Relaxed structures from a DFT study of an O vacancy near the interface of amorphous ZrO2 on amorphous SiO2

They can include metastable forms and reference structures, such as a clean host or a free molecule. Learned potentials proposed many of the starting structures, and made any amorphous part.

A reaction's end (H2O149Si35Zr40), relaxed in r2SCAN:
226
Lattice="11 0 0 0 11 0 0 0 24.5741" pbc="T T T"
O 7.029 3.71 0.081
Zr 8.049 7.366 0.12
Si 7.989 2.391 0.198
Zr 3.294 10.785 0.235
O 0.753 8.736 0.528
O 1.222 3.291 0.56
O 7.025 1.272 0.933
Zr 4.324 7.596 0.915
O 9.3 2.817 1.089
Zr 10.613 4.652 1.181
O 6.242 8.003 1.227
O 1.613 0.302 1.273
O 9.035 8.746 1.394
Zr 10.788 10.399 1.355
O 8.715 5.881 1.52
Zr 7.248 10.091 1.485
O 3.978 0.882 1.893
O 9.008 0.153 2.033
O 3.365 9.251 1.953
Zr 2.238 2.143 2.103
O 0.634 5.917 2.323
O 4.169 3.367 2.527
O 3.448 6.691 2.509
Zr 5.668 1.957 2.737
O 0.19 1.507 2.957
O 7.378 3.034 3.016
O 0.204 9.154 3.01
O 5.835 10.779 2.963
Zr 9.252 1.918 3.15
Zr 7.87 5.021 3.23
O 9.814 4.154 3.255
Zr 1.68 7.693 3.275
O 7.511 9.081 3.303
Zr 9.34 8.268 3.419
O 1.599 3.547 3.451
Zr 3.731 10.462 3.562
Zr 3.955 5.051 3.724
O 5.942 5.48 3.713
O 2.566 1.037 3.977
O 8.166 0.6 4.41
Zr 0.362 5.039 4.396
O 8.362 6.644 4.389
O 10.933 7.156 4.481
O 2.733 8.789 4.59
O 5.347 1.68 4.675
O 2.191 6.006 4.663
Zr 6.714 10.053 4.893
Zr 1.132 2.014 5.052
O 9.994 2.345 5.231
O 9.205 9.11 5.333
O 4.713 10.167 5.292
O 3.865 3.849 5.392
O 7.624 4.401 5.535
O 6.168 8.139 5.56
O 0.283 0.159 5.657
O 4.446 6.288 5.671
Zr 6.518 6.167 5.838
O 1.247 3.892 5.89
Zr 9.221 0.351 6.12
O 10.169 5.336 6.114
Zr 9.83 7.355 6.306
Zr 4.161 8.371 6.278
Zr 4.442 2.135 6.416
O 2.39 1.564 6.72
Zr 9.077 3.629 6.667
Zr 2.768 5.161 6.671
O 7.308 10.628 6.774
O 8.413 1.817 7.247
O 8.067 6.802 7.155
O 0.492 8.114 7.194
Zr 0.923 10.174 7.243
O 2.816 9.635 7.497
O 4.872 0.505 7.658
O 5.936 2.803 7.671
O 3.263 6.96 7.68
O 9.882 10.342 7.827
O 3.423 3.657 7.993
O 5.125 8.736 8.048
O 0.046 3.037 8.135
O 1.245 5.539 8.085
O 5.86 5.77 8.109
Zr 6.793 0.915 8.3
O 8.808 4.226 8.606
Zr 1.872 2.255 8.678
O 0.975 0.426 8.815
Zr 1.651 7.45 8.876
Zr 7.803 6.042 9.062
Zr 4.034 10.321 9.144
Zr 5.105 3.949 9.32
Zr 10.845 4.639 9.344
O 9.819 6.522 9.34
Zr 4.884 7.297 9.45
O 3.38 1.284 9.655
O 8.419 1.119 9.753
O 3.182 8.445 9.828
O 0.431 8.945 9.766
O 6.105 10.465 9.755
Zr 10.144 10.775 9.833
O 6.924 7.58 9.939
O 3.906 5.623 10.173
O 5.922 2.254 10.27
O 6.86 4.633 10.297
O 1.365 3.539 10.445
O 1.107 6.243 10.579
Zr 7.988 2.919 10.689
O 9.074 9.244 10.764
O 9.818 3.78 11.045
Zr 10.425 7.637 11.048
Zr 7.065 9.341 11.147
O 10.869 0.965 11.211
O 5.111 8.34 11.423
O 3.889 10.622 11.43
Zr 4.255 1.749 11.557
Zr 2.581 5.006 11.609
O 8.943 6.614 12.043
Zr 0.201 2.662 12.09
H 4.692 3.791 12.206
Si 4.187 9.319 12.346
O 7.493 10.825 12.354
O 2.434 2.121 12.518
O 7.91 2.395 12.573
O 0.407 7.756 12.731
H 4.937 3.468 12.876
O 5.518 1.408 13.071
Si 7.093 1.127 13.209
O 0.964 4.392 13.205
O 3.508 5.848 13.195
O 7.241 8.167 13.158
O 2.931 8.693 13.151
Si 8.387 7.029 13.479
O 5.228 9.722 13.56
O 0.36 1.857 13.934
Si 1.924 1.514 13.982
O 2.17 10.943 14.061
O 7.702 5.849 14.345
Si 0.072 7.623 14.293
Si 6.162 8.654 14.322
O 9.462 7.797 14.429
O 9.647 4.18 14.497
Si 2.323 9.41 14.485
Si 4.313 6.035 14.575
O 5.344 7.307 14.625
Si 0.235 4.625 14.664
O 7.526 0.906 14.754
O 5.076 4.612 14.834
O 0.442 6.203 14.947
O 0.928 8.791 15.006
O 2.814 2.253 15.089
Si 8.392 4.778 15.355
O 7.046 9.377 15.474
O 3.362 9.297 15.719
Si 7.684 10.836 15.931
O 7.224 3.818 15.977
O 0.695 3.895 16.032
O 3.457 6.28 15.951
Si 5.607 3.915 16.205
O 4.948 2.458 16.506
O 9.223 10.87 16.466
Si 3.389 2.023 16.581
O 9.105 5.504 16.607
O 3.065 0.52 17.044
O 0.295 1.441 17.059
O 6.844 0.288 17.23
Si 3.346 9.95 17.194
Si 0.884 2.954 17.327
O 5.061 4.833 17.444
Si 4.187 6.214 17.406
O 2.488 2.925 17.585
Si 10 0.655 17.662
O 5.299 7.365 17.652
O 4.765 9.865 17.876
Si 8.922 5.741 18.184
O 2.362 9.101 18.152
O 9.131 1.811 18.435
O 7.608 6.575 18.444
Si 6.161 10.4 18.372
O 3.075 6.504 18.55
O 0.147 3.474 18.682
O 10.193 6.565 18.72
O 6.999 9.063 18.748
Si 6.425 7.549 18.801
O 10.361 10.585 18.827
O 8.701 4.347 18.961
Si 2.584 7.909 19.238
Si 9.67 3.106 19.264
O 5.953 0.296 19.681
O 1.197 7.649 19.956
Si 10.662 7.247 20.097
O 5.887 7.149 20.279
Si 9.857 10.21 20.325
O 3.63 8.402 20.391
O 9.84 8.601 20.454
O 8.376 10.767 20.646
Si 6.974 0.52 20.895
O 9.645 2.868 20.88
O 7.17 2.105 21.027
O 10.484 6.166 21.3
Si 4.697 7.571 21.293
O 10.865 10.916 21.381
Si 8.336 2.863 21.844
O 3.915 6.287 21.891
O 7.793 4.337 22.211
O 6.266 10.97 22.231
O 5.369 8.495 22.465
Si 0.398 0.354 22.833
O 0.976 1.886 22.802
O 1.046 7.51 22.812
O 5.182 4.231 22.872
Si 10.672 6.591 22.856
O 2.574 4.121 22.956
Si 3.853 5.15 23.062
O 1.689 10.296 23.139
Si 6.107 9.729 23.222
O 8.53 2.065 23.259
O 9.431 7.482 23.319
Si 6.669 4.635 23.354
Si 1.968 2.814 23.71
Si 1.571 8.7 23.739
O 6.75 6.171 23.761
O 10.765 5.361 23.914
O 10.406 0.072 24.049
O 7.496 9.354 23.967
O 3.161 8.646 24.071
O 3.112 1.809 24.279
O 3.89 5.924 24.476
O 5.262 10.235 24.535

A reaction's end (H2O149Si35Zr40), relaxed in r2SCAN:
226
Lattice="11 0 0 0 11 0 0 0 24.5741" pbc="T T T"
O 7.006 3.693 0.071
Zr 8.015 7.364 0.099
Si 7.971 2.381 0.172
Zr 3.234 10.794 0.245
O 1.155 3.295 0.549
O 0.669 8.718 0.463
O 7.012 1.271 0.937
Zr 4.282 7.611 0.905
O 9.282 2.811 1.057
Zr 10.571 4.692 1.183
O 6.204 8.016 1.204
O 1.54 0.312 1.274
Zr 10.736 10.358 1.282
O 9.005 8.732 1.396
O 8.668 5.878 1.498
Zr 7.236 10.093 1.496
O 3.933 0.895 1.885
O 9.011 0.159 2.029
O 3.318 9.268 1.97
Zr 2.203 2.174 2.088
O 0.584 5.972 2.33
O 4.166 3.388 2.482
O 3.426 6.712 2.513
Zr 5.656 1.974 2.671
O 5.811 10.782 2.947
O 0.193 1.619 2.993
O 7.361 3.055 3.008
O 0.197 9.167 2.978
Zr 9.23 1.949 3.139
O 9.794 4.186 3.244
Zr 7.829 5.055 3.241
Zr 1.689 7.741 3.306
O 7.505 9.098 3.313
O 1.634 3.631 3.415
Zr 9.343 8.296 3.451
Zr 3.721 10.494 3.575
Zr 3.93 5.05 3.702
O 5.906 5.508 3.706
O 2.568 1.086 3.992
O 8.166 0.625 4.404
Zr 0.346 5.095 4.386
O 8.357 6.674 4.39
O 10.947 7.212 4.528
O 5.339 1.679 4.612
O 2.727 8.84 4.618
O 2.196 6.041 4.675
Zr 6.711 10.085 4.895
Zr 1.083 2.067 5.007
O 9.945 2.404 5.236
O 4.705 10.213 5.322
O 3.829 3.849 5.37
O 9.186 9.128 5.365
O 7.589 4.45 5.522
O 0.232 0.216 5.585
O 6.17 8.177 5.589
O 4.455 6.311 5.736
O 1.232 3.911 5.866
Zr 6.534 6.215 5.91
Zr 9.196 0.407 6.143
O 10.138 5.377 6.088
Zr 4.405 2.106 6.321
Zr 4.179 8.411 6.342
Zr 9.836 7.408 6.366
O 2.313 1.491 6.731
Zr 9.042 3.705 6.652
Zr 2.777 5.197 6.664
O 7.313 10.669 6.759
O 8.078 6.841 7.229
O 0.469 8.316 7.205
Zr 0.989 10.394 7.214
O 8.409 1.887 7.286
O 5.902 2.868 7.472
O 2.784 9.607 7.561
O 4.818 0.58 7.695
O 3.319 6.944 7.783
O 9.976 10.467 7.85
O 1.174 5.695 7.903
O 3.418 3.697 8
O 0.116 3.08 8.144
O 5.094 8.781 8.092
O 5.903 5.769 8.175
Zr 6.782 0.992 8.305
O 8.881 4.342 8.59
Zr 1.921 2.299 8.675
Zr 1.629 7.591 8.777
O 1.049 0.454 8.943
Zr 5.28 3.958 9.176
Zr 7.872 6.143 9.243
Zr 4.065 10.387 9.212
Zr 10.925 4.726 9.265
O 9.9 6.679 9.281
Zr 4.796 7.314 9.54
O 8.49 1.032 9.738
O 6.122 10.5 9.683
O 3.412 1.401 9.761
O 6.195 2.259 9.948
O 6.821 7.676 9.916
O 3.147 8.525 9.876
Zr 10.185 10.777 9.902
O 0.442 8.953 9.966
O 6.939 4.625 10.303
O 1.496 3.567 10.434
O 3.905 5.684 10.387
O 1.089 6.272 10.375
Zr 8.103 2.89 10.623
H 4.297 3.498 10.72
O 9.089 9.242 10.847
O 9.935 3.837 10.979
Zr 10.492 7.593 11.1
Zr 7.067 9.422 11.085
O 10.701 0.994 11.374
O 5.076 8.444 11.49
O 4.063 10.771 11.483
O 8.698 6.49 11.569
Zr 4 1.927 11.703
Zr 2.446 5.476 11.894
Zr 0.328 2.733 11.971
H 3.38 3.772 12.395
Si 4.215 9.47 12.425
O 7.246 10.906 12.354
O 7.946 2.428 12.505
O 2.177 1.625 12.632
O 0.918 7.019 12.604
O 5.471 1.778 13
O 7.266 8.144 13.037
Si 8.351 6.909 13.085
O 2.787 9.103 13.093
Si 7.007 1.273 13.172
O 0.995 4.376 13.179
O 3.492 6.274 13.393
O 9.742 7.648 13.555
O 5.221 9.711 13.707
O 0.297 2.321 14.145
O 7.84 5.802 14.114
Si 0.242 7.152 14.078
Si 1.631 1.39 14.162
Si 6.305 8.676 14.299
O 1.249 10.848 14.366
Si 2.036 9.448 14.492
O 7.436 1.009 14.718
O 9.535 3.958 14.707
Si 0.179 4.169 14.693
Si 4.381 6.21 14.726
O 5.566 7.338 14.786
O 4.977 4.702 14.855
O 0.927 8.356 14.876
O 0.192 5.845 14.954
O 2.776 1.855 15.176
Si 8.351 4.843 15.341
O 7.317 9.415 15.321
O 3.124 9.516 15.666
Si 7.797 10.908 15.829
O 7.155 3.923 15.943
O 3.584 6.476 16.129
O 0.711 3.81 16.201
Si 5.551 3.922 16.162
O 9.357 10.99 16.291
O 4.987 2.415 16.355
Si 3.479 1.912 16.636
O 8.832 5.816 16.552
O 0.475 1.322 17.14
O 7.013 0.205 17.207
Si 3.466 9.911 17.181
O 3.351 0.496 17.374
Si 1.01 2.851 17.45
O 4.975 4.694 17.481
O 5.007 9.605 17.457
Si 10.093 0.596 17.611
O 2.622 2.888 17.601
Si 4.285 6.162 17.565
O 5.542 7.122 17.858
Si 9.009 5.764 18.154
O 2.566 9.059 18.205
Si 6.255 10.236 18.231
O 9.235 1.732 18.405
O 10.359 6.515 18.629
O 8.906 4.249 18.664
O 3.198 6.477 18.72
O 7.122 8.963 18.735
O 10.325 10.446 18.732
O 0.316 3.283 18.854
O 7.834 6.485 18.946
Si 6.596 7.458 19.019
Si 9.753 3.027 19.239
Si 2.673 7.9 19.332
O 5.901 0.107 19.541
Si 10.714 7.213 20.045
O 1.238 7.686 19.963
Si 9.828 10.145 20.254
O 9.844 8.538 20.405
O 5.97 7.226 20.49
O 3.674 8.426 20.508
O 8.342 10.697 20.566
Si 6.901 0.389 20.778
O 9.527 2.858 20.84
O 7.077 1.978 20.949
O 10.499 6.14 21.254
O 10.817 10.905 21.304
Si 4.7 7.561 21.423
Si 8.204 2.785 21.78
O 3.885 6.253 21.91
O 7.638 4.254 22.134
O 6.186 10.822 22.107
O 5.301 8.41 22.68
Si 0.34 0.343 22.768
O 0.915 1.879 22.768
Si 10.635 6.588 22.815
O 1.01 7.509 22.77
O 5.099 4.195 22.939
O 2.496 4.122 22.956
Si 3.784 5.132 23.092
O 1.635 10.295 23.093
O 8.436 2.026 23.214
Si 6.607 4.601 23.346
O 9.376 7.468 23.264
Si 6.064 9.724 23.256
Si 1.887 2.809 23.698
O 6.74 6.136 23.744
Si 1.519 8.705 23.695
O 10.725 5.381 23.902
O 10.346 0.057 23.983
O 7.471 9.391 23.985
O 3.094 8.672 24.089
O 3.036 1.814 24.281
O 3.818 5.932 24.491
O 5.221 10.31 24.529

A reaction's end (H2O149Si35Zr40), relaxed in r2SCAN:
226
Lattice="11 0 0 0 11 0 0 0 24.5741" pbc="T T T"
O 7.033 3.709 0.084
Zr 8.053 7.366 0.123
Si 7.994 2.391 0.201
Zr 3.3 10.785 0.239
O 0.758 8.736 0.533
O 1.227 3.29 0.564
O 7.029 1.272 0.937
Zr 4.329 7.595 0.919
O 9.304 2.817 1.093
Zr 10.618 4.65 1.185
O 6.247 8.003 1.23
O 1.619 0.301 1.277
O 9.04 8.745 1.398
Zr 10.793 10.399 1.36
O 8.72 5.882 1.525
Zr 7.253 10.09 1.488
O 3.983 0.881 1.897
O 9.012 0.153 2.036
O 3.371 9.251 1.957
Zr 2.243 2.142 2.106
O 0.639 5.916 2.327
O 4.173 3.367 2.532
O 3.452 6.69 2.513
Zr 5.672 1.956 2.741
O 0.193 1.504 2.96
O 7.382 3.034 3.02
O 0.208 9.153 3.014
O 5.84 10.778 2.967
Zr 9.255 1.917 3.153
Zr 7.875 5.021 3.233
O 9.818 4.153 3.259
Zr 1.684 7.692 3.279
O 7.516 9.079 3.306
Zr 9.344 8.266 3.422
O 1.601 3.545 3.455
Zr 3.736 10.461 3.565
Zr 3.96 5.051 3.728
O 5.947 5.48 3.717
O 2.57 1.036 3.981
O 8.17 0.599 4.414
Zr 0.366 5.037 4.4
O 8.367 6.643 4.393
O 10.938 7.155 4.485
O 2.737 8.788 4.593
O 5.352 1.679 4.679
O 2.195 6.005 4.666
Zr 6.719 10.052 4.896
Zr 1.136 2.013 5.055
O 9.999 2.344 5.235
O 9.209 9.109 5.337
O 4.718 10.166 5.296
O 3.869 3.849 5.396
O 7.628 4.399 5.54
O 6.173 8.138 5.565
O 0.287 0.157 5.66
O 4.45 6.288 5.674
Zr 6.523 6.166 5.842
O 1.252 3.89 5.894
Zr 9.225 0.349 6.123
O 10.173 5.335 6.118
Zr 9.834 7.353 6.31
Zr 4.166 8.37 6.281
Zr 4.446 2.135 6.42
O 2.394 1.563 6.723
Zr 9.081 3.627 6.671
Zr 2.772 5.159 6.674
O 7.313 10.626 6.778
O 8.417 1.815 7.25
O 8.071 6.801 7.159
O 0.497 8.112 7.197
Zr 0.927 10.172 7.246
O 2.821 9.634 7.5
O 4.876 0.504 7.661
O 5.94 2.801 7.676
O 3.268 6.959 7.683
O 9.886 10.34 7.83
O 3.427 3.655 7.997
O 0.051 3.035 8.139
O 1.25 5.537 8.089
O 5.864 5.768 8.112
O 5.129 8.735 8.052
Zr 6.797 0.913 8.303
O 8.812 4.223 8.61
Zr 1.877 2.253 8.682
O 0.98 0.423 8.817
Zr 1.656 7.449 8.88
Zr 7.808 6.04 9.065
Zr 4.038 10.319 9.147
Zr 5.109 3.947 9.325
Zr 10.849 4.637 9.347
O 9.824 6.52 9.345
Zr 4.888 7.295 9.454
O 3.386 1.283 9.659
O 8.424 1.117 9.756
O 3.186 8.443 9.831
O 0.436 8.943 9.77
O 6.108 10.464 9.76
Zr 10.148 10.773 9.836
O 6.929 7.579 9.942
O 3.91 5.621 10.177
O 5.927 2.252 10.274
O 6.865 4.631 10.301
O 1.369 3.538 10.448
O 1.112 6.242 10.583
Zr 7.993 2.917 10.692
O 9.078 9.241 10.766
O 9.823 3.779 11.048
Zr 10.431 7.635 11.052
O 10.873 0.964 11.213
Zr 7.069 9.338 11.151
O 5.115 8.337 11.425
O 3.892 10.618 11.434
Zr 4.259 1.745 11.562
Zr 2.584 5.005 11.613
O 8.949 6.612 12.047
Zr 0.205 2.66 12.094
H 4.676 3.783 12.219
Si 4.191 9.315 12.349
O 7.503 10.822 12.357
O 2.437 2.117 12.521
O 7.918 2.393 12.576
O 0.412 7.756 12.736
H 4.915 3.456 12.889
O 5.526 1.405 13.073
Si 7.101 1.125 13.211
O 0.968 4.389 13.209
O 3.51 5.846 13.2
O 7.246 8.164 13.159
O 2.937 8.689 13.157
Si 8.393 7.027 13.482
O 5.235 9.72 13.56
O 0.363 1.854 13.937
Si 1.928 1.51 13.985
O 2.172 10.939 14.064
O 7.707 5.848 14.348
Si 0.078 7.621 14.297
Si 6.167 8.652 14.324
O 9.467 7.795 14.433
O 9.651 4.179 14.502
Si 2.329 9.407 14.49
Si 4.317 6.034 14.579
O 5.348 7.305 14.626
Si 0.24 4.622 14.668
O 7.533 0.904 14.756
O 5.08 4.611 14.837
O 0.447 6.2 14.951
O 0.936 8.787 15.013
O 2.819 2.248 15.092
Si 8.396 4.778 15.359
O 7.051 9.374 15.476
O 3.37 9.298 15.723
Si 7.687 10.833 15.934
O 7.229 3.816 15.98
O 0.7 3.892 16.036
O 3.464 6.279 15.957
Si 5.613 3.913 16.208
O 4.954 2.456 16.507
O 9.224 10.866 16.474
Si 3.395 2.02 16.584
O 9.106 5.507 16.611
O 3.075 0.518 17.05
O 0.299 1.437 17.061
O 6.839 0.285 17.228
Si 3.351 9.947 17.2
Si 0.889 2.95 17.33
O 5.067 4.83 17.448
Si 4.197 6.213 17.41
O 2.493 2.922 17.587
Si 10.006 0.65 17.666
O 5.314 7.361 17.651
O 4.765 9.857 17.893
Si 8.928 5.738 18.19
O 2.362 9.098 18.154
O 9.137 1.806 18.44
Si 6.165 10.397 18.376
O 7.617 6.572 18.463
O 3.088 6.506 18.556
O 0.154 3.468 18.685
O 10.201 6.559 18.724
O 7.009 9.063 18.748
Si 6.433 7.549 18.806
O 10.369 10.581 18.831
O 8.707 4.342 18.962
Si 2.59 7.909 19.242
Si 9.676 3.102 19.268
O 5.961 0.294 19.684
O 1.203 7.643 19.959
Si 10.669 7.243 20.101
O 5.888 7.154 20.282
Si 9.864 10.207 20.328
O 3.631 8.406 20.398
O 9.847 8.597 20.456
O 8.383 10.764 20.649
Si 6.981 0.519 20.897
O 9.652 2.867 20.884
O 7.178 2.104 21.029
O 10.489 6.164 21.305
Si 4.699 7.574 21.298
O 10.87 10.914 21.385
Si 8.342 2.862 21.848
O 3.918 6.288 21.895
O 7.799 4.336 22.214
O 6.272 10.97 22.235
O 5.372 8.496 22.471
Si 0.403 0.353 22.837
O 0.981 1.885 22.805
O 1.05 7.51 22.817
O 5.187 4.232 22.873
Si 10.678 6.591 22.86
O 2.579 4.121 22.96
Si 3.859 5.15 23.065
O 1.694 10.295 23.144
Si 6.112 9.729 23.226
O 8.535 2.064 23.262
O 9.436 7.482 23.323
Si 6.675 4.635 23.356
Si 1.973 2.813 23.714
Si 1.576 8.699 23.744
O 6.756 6.171 23.764
O 10.769 5.361 23.919
O 7.501 9.354 23.971
O 10.412 0.072 24.053
O 3.166 8.645 24.075
O 3.117 1.808 24.283
O 3.896 5.923 24.479
O 5.268 10.237 24.539

A reaction's end (H2O149Si35Zr40), relaxed in r2SCAN:
226
Lattice="11 0 0 0 11 0 0 0 24.5741" pbc="T T T"
O 7.008 3.693 0.075
Zr 8.019 7.363 0.104
Si 7.975 2.381 0.177
Zr 3.238 10.794 0.25
O 0.674 8.719 0.468
O 1.159 3.296 0.554
O 7.016 1.272 0.942
Zr 4.286 7.611 0.91
O 9.285 2.811 1.062
Zr 10.575 4.691 1.189
O 6.208 8.016 1.209
O 1.544 0.313 1.279
Zr 10.74 10.359 1.288
O 9.01 8.732 1.401
O 8.672 5.879 1.505
Zr 7.24 10.094 1.501
O 3.937 0.895 1.89
O 9.014 0.16 2.033
O 3.322 9.269 1.975
Zr 2.207 2.175 2.092
O 0.587 5.972 2.335
O 4.17 3.389 2.487
O 3.43 6.713 2.518
Zr 5.66 1.974 2.677
O 0.196 1.619 2.997
O 7.364 3.056 3.013
O 0.201 9.168 2.984
O 5.815 10.782 2.952
Zr 9.234 1.949 3.144
O 9.798 4.186 3.249
Zr 7.832 5.056 3.248
Zr 1.692 7.741 3.311
O 7.508 9.097 3.317
O 1.637 3.631 3.42
Zr 9.347 8.296 3.455
Zr 3.726 10.495 3.58
Zr 3.934 5.051 3.708
O 5.91 5.508 3.711
O 2.572 1.086 3.997
O 8.169 0.625 4.408
Zr 0.35 5.095 4.392
O 8.361 6.674 4.396
O 10.95 7.213 4.533
O 5.341 1.679 4.616
O 2.731 8.84 4.623
O 2.199 6.041 4.68
Zr 6.715 10.084 4.9
Zr 1.086 2.067 5.011
O 9.949 2.404 5.241
O 4.709 10.212 5.327
O 3.832 3.849 5.374
O 9.188 9.128 5.369
O 7.593 4.45 5.527
O 0.235 0.216 5.589
O 6.173 8.176 5.594
O 4.458 6.31 5.741
O 1.235 3.911 5.871
Zr 6.537 6.214 5.918
Zr 9.2 0.407 6.148
O 10.142 5.377 6.093
Zr 4.407 2.107 6.326
Zr 4.182 8.41 6.346
Zr 9.839 7.409 6.371
O 2.315 1.49 6.736
Zr 9.047 3.704 6.657
Zr 2.78 5.197 6.669
O 7.317 10.668 6.764
O 8.081 6.841 7.235
O 0.471 8.315 7.209
Zr 0.992 10.393 7.218
O 8.412 1.887 7.29
O 5.905 2.868 7.476
O 2.787 9.607 7.566
O 4.821 0.579 7.699
O 3.322 6.944 7.788
O 1.177 5.694 7.909
O 9.979 10.467 7.854
O 3.421 3.697 8.005
O 0.117 3.08 8.148
O 5.097 8.78 8.097
O 5.906 5.769 8.179
Zr 6.785 0.992 8.309
O 8.883 4.342 8.595
Zr 1.923 2.299 8.68
Zr 1.632 7.59 8.782
O 1.053 0.453 8.947
Zr 5.283 3.958 9.181
Zr 7.875 6.143 9.249
Zr 4.067 10.387 9.217
Zr 10.928 4.726 9.271
O 9.903 6.678 9.287
Zr 4.798 7.314 9.545
O 8.493 1.032 9.743
O 6.124 10.5 9.687
O 3.415 1.401 9.765
O 6.824 7.675 9.921
O 3.15 8.525 9.88
Zr 10.188 10.777 9.906
O 6.198 2.259 9.952
O 0.445 8.952 9.971
O 6.941 4.625 10.309
O 1.498 3.567 10.439
O 3.908 5.684 10.391
O 1.092 6.272 10.38
Zr 8.106 2.89 10.628
H 4.3 3.497 10.725
O 9.092 9.242 10.852
O 9.938 3.837 10.984
Zr 10.495 7.593 11.105
Zr 7.07 9.422 11.089
O 10.704 0.993 11.378
O 5.079 8.444 11.495
O 4.065 10.771 11.487
O 8.701 6.49 11.575
Zr 4.002 1.927 11.707
Zr 2.449 5.476 11.898
Zr 0.331 2.732 11.976
H 3.382 3.772 12.4
Si 4.218 9.471 12.43
O 7.249 10.906 12.359
O 7.948 2.428 12.51
O 2.18 1.624 12.636
O 0.921 7.019 12.609
O 5.473 1.778 13.004
O 7.27 8.145 13.041
Si 8.355 6.91 13.09
O 2.79 9.103 13.099
Si 7.01 1.274 13.176
O 0.997 4.375 13.184
O 3.494 6.274 13.398
O 9.746 7.649 13.56
O 5.224 9.713 13.711
O 0.298 2.32 14.149
O 7.844 5.804 14.121
Si 0.245 7.152 14.083
Si 1.633 1.388 14.166
Si 6.308 8.676 14.302
O 1.251 10.846 14.37
Si 2.04 9.447 14.498
O 7.438 1.01 14.723
O 9.538 3.959 14.712
Si 0.182 4.169 14.698
Si 4.384 6.21 14.729
O 5.569 7.339 14.787
O 4.981 4.703 14.858
O 0.932 8.355 14.882
O 0.195 5.845 14.959
O 2.777 1.853 15.181
Si 8.354 4.844 15.347
O 7.319 9.415 15.326
O 3.127 9.518 15.672
Si 7.797 10.908 15.834
O 7.158 3.924 15.948
O 3.59 6.477 16.134
O 0.713 3.809 16.205
Si 5.553 3.921 16.165
O 9.356 10.99 16.299
O 4.99 2.414 16.356
Si 3.483 1.911 16.64
O 8.835 5.816 16.558
O 0.477 1.32 17.145
O 7.007 0.204 17.209
Si 3.467 9.91 17.188
O 3.358 0.496 17.379
Si 1.013 2.85 17.454
O 4.976 4.691 17.485
O 5.005 9.597 17.471
Si 10.095 0.595 17.617
O 2.624 2.886 17.605
Si 4.293 6.163 17.568
O 5.558 7.115 17.855
Si 9.015 5.764 18.161
O 2.563 9.062 18.211
Si 6.256 10.233 18.237
O 9.237 1.73 18.413
O 10.367 6.511 18.634
O 8.91 4.248 18.669
O 3.21 6.483 18.724
O 7.129 8.963 18.737
O 10.329 10.445 18.737
O 0.319 3.281 18.859
O 7.845 6.487 18.957
Si 6.604 7.457 19.021
Si 9.757 3.026 19.244
Si 2.678 7.903 19.337
O 5.906 0.104 19.549
O 1.245 7.68 19.97
Si 10.72 7.21 20.051
Si 9.834 10.143 20.259
O 9.851 8.536 20.41
O 5.971 7.227 20.489
O 3.677 8.43 20.514
O 8.347 10.693 20.573
Si 6.907 0.388 20.784
O 9.532 2.859 20.846
O 7.083 1.977 20.952
O 10.503 6.138 21.26
O 10.822 10.905 21.309
Si 4.704 7.563 21.426
Si 8.209 2.785 21.785
O 3.889 6.255 21.914
O 7.641 4.253 22.139
O 6.191 10.825 22.114
O 5.307 8.411 22.683
Si 0.345 0.343 22.773
O 0.919 1.88 22.773
Si 10.639 6.588 22.821
O 1.014 7.509 22.776
O 5.102 4.196 22.942
O 2.5 4.123 22.961
Si 3.787 5.134 23.096
O 1.64 10.295 23.098
O 8.44 2.026 23.219
O 9.38 7.469 23.269
Si 6.069 9.725 23.261
Si 6.611 4.601 23.35
Si 1.891 2.81 23.703
O 6.745 6.136 23.749
Si 1.523 8.706 23.7
O 10.728 5.381 23.908
O 10.351 0.057 23.988
O 7.476 9.391 23.991
O 3.099 8.672 24.093
O 3.04 1.815 24.286
O 3.822 5.934 24.495
O 5.225 10.309 24.535
